Relaxed structures from a DFT study of an adatom of Cl on free-standing monolayer 1T-HfS2

They can include metastable forms and reference structures, such as a clean host or a free molecule. Learned potentials proposed many of the starting structures, and made any amorphous part.

A slab (ClHf36S72, charge +2, net moment 1 μB), relaxed in r2SCAN+rVV10:
109
Lattice="21.7999 0 0 -10.8999 18.8793 0 0 0 19" pbc="T T F"
S -1.832 7.342 7.437
S 1.832 7.342 7.437
S -3.651 10.512 7.41
S 0 10.524 7.389
S 3.651 10.512 7.409
S 7.279 10.479 7.438
S 14.521 10.48 7.438
S -1.824 13.687 7.437
S 1.824 13.687 7.437
S 5.471 7.326 7.473
S 9.083 7.305 7.496
S 12.717 7.305 7.496
S 16.33 7.327 7.474
S 10.9 10.469 7.46
S 9.087 13.632 7.49
S 12.714 13.633 7.49
S -5.464 13.677 7.466
S 5.464 13.677 7.465
S -3.655 16.827 7.539
S 0 16.822 7.512
S 3.655 16.827 7.538
S 9.061 1.053 7.58
S 12.738 1.053 7.579
S 3.628 4.17 7.619
S 7.233 4.155 7.589
S 10.9 4.166 7.557
S 14.566 4.155 7.589
S 18.17 4.17 7.618
S -7.296 16.842 7.621
S 7.296 16.841 7.62
S 5.377 1.05 7.677
S 16.422 1.05 7.676
S 0 4.14 7.66
S 10.9 16.779 7.665
S 1.676 1.066 7.943
S 20.124 1.065 7.94
Hf -1.815 9.482 8.826
Hf 1.816 9.482 8.826
Hf 0 12.614 8.843
Hf -3.657 6.357 8.925
Hf 0 6.37 8.879
Hf 3.656 6.357 8.924
Hf 9.084 9.422 8.899
Hf 12.716 9.422 8.9
Hf -5.452 9.454 8.867
Hf 5.452 9.453 8.866
Hf 10.9 12.538 8.924
Hf -3.627 12.601 8.858
Hf 3.627 12.601 8.857
Hf 7.251 12.552 8.887
Hf 14.549 12.553 8.887
Hf -1.815 15.746 8.931
Hf 1.814 15.746 8.931
Hf 7.263 0 9.029
Hf 10.9 0.004 8.993
Hf 14.536 0 9.028
Hf 9.089 3.147 9.013
Hf 12.711 3.147 9.013
Hf 7.276 6.297 8.964
Hf 10.9 6.288 8.957
Hf 14.524 6.297 8.964
Hf 9.037 15.624 9.021
Hf 12.763 15.625 9.021
Hf -5.439 15.728 8.962
Hf 5.439 15.727 8.96
Hf 5.478 3.155 9.11
Hf 16.323 3.155 9.11
Hf 1.896 3.273 9.123
Hf 19.904 3.272 9.119
Hf -7.265 18.864 9.18
Hf 7.264 18.862 9.179
Hf 10.9 18.606 9.255
S 7.253 8.42 10.345
S 14.548 8.42 10.345
S -3.619 8.457 10.315
S 0 8.471 10.287
S 3.619 8.457 10.315
S -5.429 11.533 10.313
S 5.428 11.532 10.312
S 9.067 11.509 10.338
S 12.733 11.509 10.339
S -1.809 11.553 10.283
S 1.809 11.553 10.283
S 0 14.665 10.34
S 10.9 2.093 10.447
S 5.439 5.317 10.427
S 9.083 5.267 10.414
S 12.716 5.267 10.415
S 16.361 5.317 10.427
S -1.822 5.44 10.425
S 1.823 5.441 10.427
S 10.9 8.403 10.355
S -7.221 14.599 10.403
S 7.221 14.598 10.403
S 10.9 14.582 10.414
S -3.617 14.656 10.357
S 3.617 14.655 10.356
S -1.808 17.805 10.423
S 1.808 17.805 10.423
S 7.288 2.095 10.491
S 14.513 2.094 10.49
S -5.412 17.778 10.498
S 5.412 17.777 10.497
S 3.629 2.139 10.573
S 18.171 2.138 10.572
S -9 17.619 10.583
S 8.999 17.619 10.582
S -0.005 3.027 11.008
Cl 0 1.047 11.611

A slab (ClHf36S72, charge +2, net moment 1 μB), relaxed in r2SCAN+rVV10:
109
Lattice="21.7999 0 0 -10.8999 18.8793 0 0 0 19" pbc="T T F"
S 1.797 1.062 7.141
S 20.004 1.06 7.135
S 0.002 4.172 7.137
S 3.725 4.249 7.125
S 18.075 4.249 7.113
S 10.899 16.677 7.119
S 5.465 1.059 7.18
S 9.089 1.056 7.21
S 12.708 1.055 7.206
S 16.334 1.057 7.172
S 7.287 4.208 7.21
S 10.898 4.205 7.217
S 14.509 4.207 7.201
S 9.088 7.347 7.227
S 12.707 7.347 7.221
S -1.83 7.353 7.171
S 1.833 7.353 7.176
S 5.47 7.357 7.21
S 16.328 7.357 7.198
S -3.642 10.493 7.202
S 0.001 10.497 7.193
S 3.643 10.492 7.209
S 7.273 10.485 7.22
S 10.897 10.482 7.224
S 14.524 10.486 7.212
S -5.453 13.628 7.205
S -1.817 13.637 7.208
S 1.817 13.636 7.209
S 5.452 13.626 7.208
S 9.08 13.611 7.206
S 12.717 13.612 7.204
S -7.266 16.766 7.177
S -3.628 16.781 7.196
S 0 16.783 7.21
S 3.627 16.778 7.194
S 7.265 16.764 7.175
Hf 19.849 3.225 8.442
Hf 10.9 18.726 8.448
Hf 1.949 3.224 8.453
Hf 5.499 3.147 8.64
Hf 16.301 3.146 8.629
Hf -3.658 6.338 8.627
Hf -0.001 6.304 8.576
Hf 3.656 6.337 8.638
Hf -5.458 9.452 8.646
Hf -1.814 9.451 8.62
Hf 1.813 9.45 8.624
Hf -7.261 12.575 8.649
Hf -3.631 12.59 8.642
Hf -0.001 12.591 8.645
Hf 3.629 12.589 8.647
Hf -9.058 15.691 8.634
Hf -5.441 15.732 8.624
Hf -1.814 15.732 8.646
Hf 1.813 15.732 8.646
Hf 5.44 15.732 8.624
Hf 9.057 15.691 8.635
Hf -7.26 18.877 8.582
Hf -3.628 18.873 8.628
Hf -0.001 18.876 8.647
Hf 3.626 18.873 8.622
Hf 7.258 18.875 8.575
Hf 9.096 3.149 8.655
Hf 12.703 3.149 8.65
Hf 7.278 6.301 8.664
Hf 10.899 6.298 8.668
Hf 14.521 6.301 8.654
Hf 9.086 9.439 8.671
Hf 12.713 9.438 8.665
Hf 5.457 9.451 8.656
Hf 7.26 12.575 8.655
Hf 10.899 12.573 8.659
S -0.005 2.1 9.883
S 3.596 2.115 10.003
S 18.203 2.118 9.994
S -1.816 5.205 9.994
S 1.81 5.206 10.001
S -0.002 8.365 10.046
S 5.473 17.846 10.047
S -9.118 17.854 10
S 9.116 17.856 9.998
S 7.261 2.092 10.082
S 10.901 2.095 10.092
S 14.54 2.093 10.075
S 5.442 5.242 10.075
S 9.083 5.242 10.1
S 12.72 5.242 10.095
S 16.357 5.241 10.064
S -3.626 8.39 10.072
S 3.623 8.391 10.081
S 7.262 8.394 10.101
S 10.901 8.392 10.106
S 14.538 8.392 10.092
S -5.447 11.539 10.087
S -1.816 11.529 10.075
S 1.812 11.53 10.078
S 5.445 11.542 10.094
S 9.081 11.542 10.099
S 12.72 11.541 10.095
S -7.264 14.692 10.077
S -3.64 14.69 10.077
S -0.001 14.684 10.085
S 3.639 14.692 10.079
S 7.263 14.694 10.079
S 10.899 14.693 10.07
S -5.474 17.844 10.05
S -1.825 17.833 10.08
S 1.826 17.834 10.078
Cl -0.025 2.101 11.887

A slab (ClHf36S72, charge +1), relaxed in r2SCAN+rVV10:
109
Lattice="21.7999 0 0 -10.8999 18.8793 0 0 0 19" pbc="T T F"
S 1.796 1.062 7.137
S 20.003 1.063 7.142
S -0.002 4.172 7.141
S 3.725 4.25 7.118
S 18.073 4.25 7.125
S 10.899 16.676 7.118
S 5.465 1.061 7.171
S 9.091 1.06 7.202
S 12.712 1.06 7.206
S 16.337 1.061 7.179
S 7.29 4.21 7.209
S 10.902 4.208 7.225
S 14.512 4.21 7.216
S -1.834 7.348 7.178
S 1.832 7.349 7.175
S 9.093 7.347 7.236
S 12.71 7.346 7.239
S 5.473 7.355 7.209
S 16.328 7.354 7.216
S -3.645 10.488 7.205
S -0.001 10.493 7.187
S 3.645 10.489 7.203
S 7.277 10.483 7.222
S 10.901 10.479 7.236
S 14.524 10.482 7.225
S -5.455 13.624 7.202
S -1.818 13.634 7.197
S 1.818 13.635 7.197
S 5.456 13.626 7.203
S 9.084 13.61 7.21
S 12.716 13.609 7.209
S -7.269 16.764 7.171
S -3.629 16.78 7.183
S 0.001 16.784 7.197
S 3.63 16.781 7.188
S 7.269 16.766 7.176
Hf 1.954 3.226 8.447
Hf 10.901 18.721 8.447
Hf 19.846 3.226 8.451
Hf 5.502 3.146 8.633
Hf 16.299 3.146 8.643
Hf -3.658 6.339 8.643
Hf 0 6.304 8.58
Hf 3.658 6.338 8.635
Hf 1.813 9.45 8.617
Hf -1.813 9.45 8.62
Hf -3.629 12.589 8.636
Hf 0 12.591 8.633
Hf 3.63 12.589 8.636
Hf -9.056 15.689 8.634
Hf -5.439 15.732 8.614
Hf -1.812 15.731 8.631
Hf 1.814 15.731 8.633
Hf 5.44 15.732 8.618
Hf 9.057 15.689 8.636
Hf -7.258 18.875 8.573
Hf -3.626 18.872 8.614
Hf 0.001 18.875 8.637
Hf 3.627 18.872 8.62
Hf 7.259 18.875 8.581
Hf 9.098 3.148 8.653
Hf 12.703 3.148 8.657
Hf 7.28 6.301 8.667
Hf 10.9 6.298 8.682
Hf 14.52 6.301 8.673
Hf 9.087 9.438 8.68
Hf 12.713 9.438 8.682
Hf -5.458 9.452 8.657
Hf 5.458 9.451 8.653
Hf -7.26 12.574 8.653
Hf 7.261 12.574 8.653
Hf 10.9 12.571 8.667
S 0.002 2.098 9.873
S 3.597 2.114 9.995
S 18.205 2.114 10.002
S -1.811 5.204 10.002
S 1.814 5.204 9.998
S 0.001 8.367 10.044
S -5.471 17.843 10.038
S 5.472 17.842 10.045
S -9.114 17.855 9.995
S 9.118 17.854 9.999
S 7.26 2.087 10.074
S 10.899 2.089 10.09
S 14.538 2.087 10.081
S 5.441 5.238 10.071
S 9.08 5.237 10.104
S 12.718 5.237 10.108
S 16.359 5.24 10.079
S -3.621 8.393 10.081
S 3.622 8.391 10.076
S 7.259 8.393 10.103
S 10.899 8.392 10.119
S 14.541 8.394 10.108
S -5.442 11.544 10.09
S -1.812 11.532 10.068
S 1.813 11.531 10.067
S 5.443 11.542 10.088
S 9.078 11.544 10.104
S 12.722 11.545 10.104
S -7.26 14.696 10.074
S -3.637 14.692 10.066
S 0 14.685 10.07
S 3.637 14.691 10.068
S 7.261 14.694 10.076
S 10.901 14.696 10.071
S -1.825 17.831 10.066
S 1.824 17.83 10.069
Cl 0.016 2.091 11.882

A slab (ClHf36S72, net moment 1 μB), relaxed in r2SCAN+rVV10:
109
Lattice="21.7999 0 0 -10.8999 18.8793 0 0 0 19" pbc="T T F"
S 16.325 1.066 6.943
S 19.986 1.066 6.935
S 9.086 13.605 6.942
S 7.256 16.775 6.93
S 10.917 16.775 6.936
S 1.847 1.066 6.954
S 5.457 1.052 6.999
S 9.081 1.051 7.002
S 12.707 1.052 6.986
S 0.008 4.205 6.981
S 3.64 4.199 6.998
S 7.268 4.196 7.006
S 10.896 4.196 7.001
S 14.527 4.201 6.988
S 18.163 4.206 6.977
S -1.815 7.347 6.996
S 1.82 7.343 6.999
S 5.452 7.338 7.001
S 9.082 7.337 7
S 12.715 7.34 6.997
S 16.349 7.346 6.997
S -3.632 10.49 7.005
S -0.001 10.488 7.002
S 3.632 10.482 6.992
S 7.266 10.478 6.985
S 10.902 10.481 6.988
S 14.536 10.486 6.997
S -5.445 13.634 6.998
S -1.818 13.635 7.003
S 1.81 13.632 6.987
S 5.445 13.625 6.966
S 12.724 13.627 6.977
S -7.253 16.783 6.983
S -3.631 16.783 7.002
S -0.007 16.783 6.994
S 3.622 16.782 6.967
Hf 0.024 0.013 8.339
Hf 18.144 0.013 8.333
Hf 9.083 15.703 8.332
Hf 7.267 0.001 8.44
Hf 10.899 0 8.433
Hf 14.529 -0.002 8.41
Hf -1.816 3.146 8.404
Hf 1.816 3.15 8.426
Hf 5.45 3.146 8.44
Hf 9.084 3.147 8.444
Hf 12.718 3.147 8.429
Hf 16.352 3.15 8.416
Hf -3.632 6.293 8.427
Hf 0 6.293 8.43
Hf 3.634 6.293 8.439
Hf 7.267 6.293 8.443
Hf 10.9 6.293 8.439
Hf 14.533 6.293 8.432
Hf -5.45 9.439 8.439
Hf -1.816 9.44 8.441
Hf 1.817 9.44 8.437
Hf 5.45 9.438 8.431
Hf 9.084 9.44 8.428
Hf 12.717 9.438 8.431
Hf -7.265 12.587 8.428
Hf -3.632 12.586 8.442
Hf 0 12.586 8.437
Hf 3.633 12.587 8.416
Hf 7.262 12.584 8.409
Hf 10.905 12.584 8.416
Hf -9.083 15.732 8.404
Hf -5.45 15.732 8.433
Hf -1.816 15.733 8.439
Hf 1.817 15.732 8.417
Hf 5.45 15.734 8.392
Hf -7.264 18.876 8.428
S -0.008 2.073 9.828
S 18.171 2.073 9.823
S 3.645 14.69 9.844
S 7.283 14.701 9.815
S 10.88 14.7 9.823
S -9.109 17.837 9.828
S 5.473 17.836 9.816
S 9.082 17.83 9.756
S 3.626 2.094 9.865
S 7.266 2.097 9.879
S 10.906 2.096 9.872
S 14.542 2.091 9.852
S -1.817 5.231 9.856
S 1.813 5.239 9.869
S 5.449 5.244 9.878
S 9.085 5.245 9.879
S 12.72 5.241 9.87
S 16.353 5.237 9.861
S -3.634 8.386 9.873
S 0.002 8.387 9.873
S 3.636 8.393 9.873
S 7.268 8.396 9.871
S 10.9 8.394 9.87
S 14.531 8.39 9.871
S -5.454 11.539 9.874
S -1.814 11.538 9.877
S 1.824 11.541 9.866
S 5.455 11.546 9.855
S 9.081 11.547 9.851
S 12.711 11.543 9.861
S -7.278 14.689 9.858
S -3.635 14.686 9.875
S 0.008 14.687 9.867
S -5.457 17.831 9.871
S -1.814 17.831 9.875
S 1.827 17.83 9.857
Cl 9.069 17.836 12.07

A slab (ClHf36S72, net moment 1 μB), relaxed in r2SCAN+rVV10:
109
Lattice="21.7999 0 0 -10.8999 18.8793 0 0 0 19" pbc="T T F"
S 9.071 1.043 7.146
S 12.73 1.043 7.146
S 10.9 4.185 7.127
S -1.807 7.317 7.141
S 1.808 7.317 7.141
S 5.449 7.331 7.12
S 9.082 7.336 7.111
S 12.718 7.336 7.111
S 16.352 7.331 7.12
S -3.633 10.49 7.097
S 0.001 10.485 7.094
S 3.634 10.49 7.098
S 7.27 10.5 7.108
S 10.9 10.508 7.121
S 14.531 10.5 7.108
S -1.82 13.643 7.103
S 1.821 13.643 7.103
S -5.458 13.657 7.134
S 5.459 13.657 7.135
S 0.001 16.783 7.122
S 5.407 1.039 7.232
S 16.394 1.038 7.232
S 3.646 4.173 7.193
S 7.25 4.175 7.158
S 14.551 4.175 7.158
S 18.155 4.173 7.192
S 9.092 13.675 7.18
S 12.708 13.675 7.179
S -7.29 16.811 7.238
S -3.652 16.787 7.153
S 3.653 16.787 7.154
S 7.291 16.811 7.239
S 0.001 4.139 7.271
S 1.669 0.969 7.535
S 20.132 0.969 7.534
S 10.901 16.972 7.51
Hf -1.816 9.447 8.534
Hf 1.817 9.447 8.534
Hf 9.085 9.442 8.541
Hf 12.716 9.442 8.541
Hf -5.457 9.45 8.533
Hf 5.458 9.45 8.533
Hf -3.633 12.589 8.542
Hf 0.001 12.59 8.531
Hf 3.634 12.589 8.542
Hf 9.093 3.144 8.574
Hf 12.708 3.143 8.574
Hf -3.644 6.324 8.592
Hf 0 6.304 8.628
Hf 3.645 6.324 8.592
Hf 7.274 6.298 8.562
Hf 10.9 6.297 8.552
Hf 14.527 6.298 8.562
Hf -7.265 12.593 8.57
Hf 7.266 12.593 8.571
Hf 10.9 12.582 8.603
Hf -5.455 15.727 8.618
Hf -1.817 15.73 8.558
Hf 1.818 15.73 8.559
Hf 5.456 15.728 8.619
Hf -3.631 18.864 8.602
Hf 0.001 18.872 8.564
Hf 3.633 18.864 8.603
Hf 5.486 3.143 8.662
Hf 16.315 3.143 8.662
Hf 1.911 3.176 8.659
Hf 19.89 3.176 8.659
Hf 9.094 15.726 8.683
Hf 12.708 15.726 8.682
Hf -7.262 18.87 8.733
Hf 7.264 18.87 8.734
Hf 0.001 0.027 9.381
S 10.9 2.092 10.011
S 5.47 5.279 10.032
S 9.092 5.252 9.998
S 12.709 5.252 9.998
S 16.331 5.28 10.031
S -3.636 8.423 9.99
S 0 8.43 10
S 3.637 8.423 9.991
S 7.267 8.401 9.982
S 10.901 8.393 9.98
S 14.534 8.401 9.982
S -5.436 11.526 9.984
S -1.811 11.538 9.971
S 1.812 11.538 9.972
S 5.437 11.526 9.984
S 9.072 11.514 10.004
S 12.729 11.514 10.004
S -3.607 14.661 10.007
S 0 14.67 9.986
S 3.608 14.661 10.007
S -1.798 17.814 10.013
S 1.799 17.814 10.014
S 3.681 2.135 10.143
S 7.304 2.092 10.05
S 14.497 2.092 10.05
S 18.12 2.135 10.143
S -1.85 5.318 10.062
S 1.851 5.318 10.063
S -7.222 14.628 10.063
S 7.223 14.628 10.064
S 10.901 14.615 10.103
S -5.384 17.801 10.092
S 5.385 17.801 10.092
S 0 2.473 10.231
S -8.877 17.674 10.274
S 8.879 17.674 10.275
Cl 0.002 0.589 11.906

A slab (ClHf36S72, net moment 1 μB), relaxed in r2SCAN+rVV10:
109
Lattice="21.7999 0 0 -10.8999 18.8793 0 0 0 19" pbc="T T F"
S 9.066 1.042 6.993
S 12.735 1.041 6.994
S 7.229 4.175 7.017
S 10.899 4.189 6.975
S 14.568 4.175 7.016
S -1.804 7.319 7.019
S 1.803 7.32 7.02
S 5.434 7.332 6.993
S 9.077 7.346 6.975
S 12.721 7.346 6.974
S 16.364 7.331 6.991
S -3.631 10.49 6.971
S 0 10.483 6.969
S 3.631 10.492 6.974
S 7.268 10.509 6.994
S 10.899 10.531 7.016
S 14.531 10.507 6.991
S -1.822 13.639 6.969
S 1.823 13.64 6.971
S -5.464 13.658 7.017
S 5.464 13.66 7.025
S -3.659 16.783 7.019
S 0.001 16.78 6.974
S 3.661 16.783 7.025
S 5.384 1.029 7.118
S 16.415 1.027 7.119
S 3.582 4.149 7.118
S 18.217 4.15 7.116
S 9.097 13.705 7.12
S 12.701 13.702 7.115
S 0 4.147 7.163
S -7.308 16.808 7.161
S 7.308 16.806 7.168
S 1.622 0.936 7.571
S 20.178 0.936 7.569
S 10.898 17.009 7.569
Hf 10.9 0 8.411
Hf 9.081 3.145 8.418
Hf 12.718 3.145 8.418
Hf 7.263 6.293 8.418
Hf 10.899 6.294 8.403
Hf 14.536 6.293 8.417
Hf -5.449 9.441 8.408
Hf -1.816 9.44 8.416
Hf 1.817 9.44 8.418
Hf 5.449 9.441 8.411
Hf 9.081 9.444 8.418
Hf 12.717 9.443 8.416
Hf -3.633 12.588 8.415
Hf 0.001 12.587 8.398
Hf 3.635 12.588 8.421
Hf -1.817 15.734 8.417
Hf 1.818 15.734 8.421
Hf 5.444 3.143 8.53
Hf 16.355 3.144 8.527
Hf -3.626 6.291 8.465
Hf 0 6.29 8.506
Hf 3.625 6.291 8.466
Hf -7.265 12.594 8.463
Hf 7.265 12.595 8.469
Hf 10.9 12.593 8.528
Hf -5.453 15.735 8.504
Hf 5.454 15.736 8.514
Hf -3.639 18.874 8.465
Hf 3.64 18.875 8.469
Hf -1.812 3.143 8.67
Hf 1.81 3.143 8.672
Hf -9.084 15.74 8.667
Hf 9.084 15.74 8.676
Hf -7.273 18.876 8.674
Hf 7.273 18.877 8.675
Hf 0.003 0.001 9.615
S 9.091 5.25 9.848
S 12.709 5.25 9.848
S 10.9 8.383 9.848
S -1.809 11.543 9.846
S 1.807 11.543 9.848
S -0.001 14.674 9.848
S 7.311 2.098 9.904
S 10.9 2.097 9.852
S 14.489 2.101 9.904
S 5.472 5.283 9.904
S 16.327 5.283 9.902
S -3.637 8.423 9.865
S -0.001 8.441 9.881
S 3.637 8.422 9.867
S 7.265 8.393 9.852
S 14.535 8.393 9.85
S -5.425 11.52 9.864
S 5.425 11.519 9.869
S 9.063 11.499 9.905
S 12.739 11.5 9.902
S -3.591 14.66 9.879
S 3.59 14.66 9.885
S -1.788 17.819 9.867
S 1.788 17.82 9.869
S -1.842 5.36 9.984
S 1.841 5.36 9.985
S -7.179 14.606 9.981
S 7.181 14.606 9.989
S -5.337 17.793 9.984
S 5.339 17.797 9.989
S 3.712 2.144 10.069
S 18.087 2.146 10.067
S 10.903 14.593 10.067
S -0.001 2.483 10.259
S -8.751 17.636 10.259
S 8.755 17.642 10.263
Cl 0.009 0.005 12.031

A slab (ClHf36S72, net moment 1 μB), relaxed in r2SCAN+rVV10:
109
Lattice="21.7999 0 0 -10.8999 18.8793 0 0 0 19" pbc="T T F"
S 1.827 1.042 6.93
S 19.971 1.043 6.934
S -0.001 4.209 6.932
S 3.656 4.209 6.934
S 18.142 4.21 6.945
S 10.9 16.754 6.941
S 5.457 1.05 6.956
S 9.088 1.05 6.969
S 12.717 1.051 6.974
S 16.344 1.052 6.967
S 7.272 4.198 6.966
S 10.903 4.198 6.975
S 14.531 4.198 6.977
S -1.823 7.348 6.965
S 1.82 7.348 6.96
S 5.454 7.346 6.967
S 9.087 7.344 6.976
S 12.717 7.343 6.981
S 16.347 7.345 6.978
S -3.636 10.489 6.976
S -0.001 10.491 6.969
S 3.636 10.491 6.971
S 7.27 10.489 6.975
S 10.902 10.487 6.979
S 14.533 10.487 6.98
S -5.45 13.631 6.973
S -1.817 13.634 6.973
S 1.817 13.636 6.974
S 5.451 13.634 6.974
S 9.084 13.632 6.975
S 12.718 13.63 6.974
S -7.265 16.774 6.96
S -3.631 16.779 6.966
S 0.002 16.782 6.973
S 3.633 16.782 6.972
S 7.265 16.776 6.966
Hf 1.841 3.161 8.332
Hf 19.959 3.161 8.337
Hf 10.9 18.852 8.336
Hf 3.633 0.001 8.387
Hf 7.267 -0.001 8.399
Hf 10.901 0 8.41
Hf 14.535 0 8.408
Hf 18.168 0.001 8.396
Hf 5.455 3.144 8.399
Hf 9.085 3.147 8.406
Hf 12.716 3.147 8.413
Hf 16.346 3.145 8.413
Hf -3.633 6.298 8.412
Hf 0 6.293 8.391
Hf 3.634 6.298 8.401
Hf 7.267 6.293 8.406
Hf 10.9 6.294 8.416
Hf 14.533 6.294 8.417
Hf -5.45 9.441 8.416
Hf -1.815 9.44 8.407
Hf 1.816 9.44 8.402
Hf 5.451 9.441 8.407
Hf 9.084 9.44 8.416
Hf 12.717 9.44 8.419
Hf -7.266 12.586 8.413
Hf -3.633 12.587 8.412
Hf 0.001 12.587 8.41
Hf 3.634 12.587 8.411
Hf 7.267 12.585 8.412
Hf 10.901 12.586 8.414
Hf -9.079 15.731 8.407
Hf -5.449 15.734 8.402
Hf -1.816 15.733 8.408
Hf 1.817 15.733 8.411
Hf 5.45 15.734 8.407
Hf 9.08 15.73 8.409
S 0.002 2.099 9.757
S 3.616 2.105 9.812
S 7.262 2.097 9.838
S 10.898 2.098 9.847
S 14.536 2.097 9.848
S 18.188 2.105 9.821
S -1.81 5.224 9.819
S 1.815 5.225 9.814
S 5.446 5.241 9.835
S 9.081 5.243 9.846
S 16.355 5.242 9.848
S -3.629 8.389 9.849
S 0.002 8.383 9.836
S 3.631 8.387 9.84
S 7.265 8.389 9.846
S -1.815 11.536 9.846
S 1.817 11.535 9.844
S 5.45 11.536 9.847
S -7.266 14.689 9.844
S -3.635 14.687 9.844
S 0 14.684 9.847
S 3.635 14.685 9.846
S 7.268 14.687 9.846
S 10.901 14.69 9.844
S -9.096 17.846 9.816
S -5.455 17.836 9.832
S -1.82 17.832 9.842
S 1.818 17.832 9.846
S 5.457 17.834 9.84
S 9.1 17.845 9.819
S 12.717 5.243 9.853
S 10.899 8.391 9.854
S 14.535 8.391 9.855
S -5.449 11.539 9.851
S 9.083 11.539 9.851
S 12.717 11.54 9.853
Cl -0.011 2.105 12.07

A slab (ClHf36S72, charge +1), relaxed in HSE06:
109
Lattice="21.8967 0 0 -10.9484 18.9631 0 0 0 19" pbc="T T F"
S 1.799 1.068 7.145
S 20.104 1.071 7.147
S 0 4.178 7.146
S 3.742 4.265 7.113
S 18.161 4.264 7.111
S 10.951 16.751 7.115
S 5.485 1.066 7.163
S 9.128 1.066 7.181
S 12.769 1.066 7.178
S 16.414 1.066 7.157
S 7.32 4.229 7.197
S 10.948 4.228 7.205
S 14.577 4.229 7.192
S -1.84 7.376 7.156
S 1.843 7.376 7.158
S 5.499 7.385 7.196
S 9.132 7.379 7.224
S 12.765 7.38 7.222
S 16.399 7.385 7.192
S -3.662 10.533 7.178
S 0.002 10.536 7.158
S 3.664 10.532 7.179
S 7.313 10.528 7.207
S 10.949 10.526 7.225
S 14.585 10.529 7.206
S -5.483 13.686 7.182
S -1.827 13.694 7.166
S 1.829 13.694 7.166
S 5.485 13.685 7.18
S 9.128 13.669 7.198
S 12.771 13.67 7.199
S -7.304 16.84 7.164
S 7.308 16.84 7.16
S -3.649 16.856 7.163
S 0 16.859 7.166
S 3.65 16.855 7.159
Hf 1.97 3.242 8.449
Hf 19.929 3.244 8.455
Hf 10.95 18.796 8.451
Hf 5.531 3.159 8.623
Hf 9.14 3.161 8.632
Hf 12.759 3.161 8.629
Hf 16.368 3.16 8.618
Hf 0.001 6.33 8.559
Hf 14.584 6.329 8.649
Hf -3.676 6.369 8.617
Hf 3.678 6.368 8.62
Hf -5.481 9.494 8.629
Hf -1.82 9.492 8.588
Hf 1.822 9.491 8.59
Hf 5.483 9.494 8.631
Hf -7.291 12.628 8.633
Hf -3.644 12.644 8.605
Hf 0.001 12.646 8.596
Hf 3.647 12.644 8.604
Hf 7.293 12.628 8.633
Hf -9.094 15.754 8.625
Hf -5.462 15.801 8.595
Hf -1.82 15.8 8.599
Hf 1.822 15.8 8.597
Hf 5.465 15.8 8.591
Hf 9.097 15.754 8.623
Hf -7.29 18.958 8.566
Hf -3.641 18.954 8.594
Hf 0.001 18.958 8.604
Hf 3.644 18.954 8.589
Hf 7.293 18.958 8.56
Hf 7.314 6.329 8.654
Hf 10.949 6.325 8.663
Hf 9.128 9.479 8.665
Hf 12.77 9.479 8.663
Hf 10.949 12.625 8.656
S 0.001 2.107 9.889
S 3.623 2.123 9.986
S 14.6 2.093 10.05
S 18.273 2.122 9.984
S -1.824 5.238 9.984
S 1.825 5.236 9.983
S -3.636 8.433 10.049
S 0.001 8.408 10.013
S -1.818 11.584 10.031
S 1.82 11.584 10.031
S 0.002 14.748 10.031
S -3.648 14.754 10.034
S 3.651 14.755 10.032
S -9.15 17.926 9.988
S -5.49 17.919 10.02
S -1.828 17.906 10.034
S 1.832 17.907 10.031
S 5.492 17.92 10.015
S 9.151 17.926 9.985
S 7.299 2.094 10.054
S 10.951 2.094 10.06
S 5.467 5.263 10.055
S 9.124 5.257 10.083
S 12.777 5.257 10.081
S 16.431 5.263 10.05
S 3.637 8.433 10.051
S 7.29 8.431 10.084
S 10.95 8.427 10.099
S 14.609 8.43 10.081
S -5.461 11.593 10.06
S 5.463 11.595 10.061
S 9.116 11.594 10.085
S 12.782 11.594 10.085
S -7.286 14.756 10.056
S 7.288 14.757 10.053
S 10.949 14.757 10.057
Cl 0.001 2.11 11.889
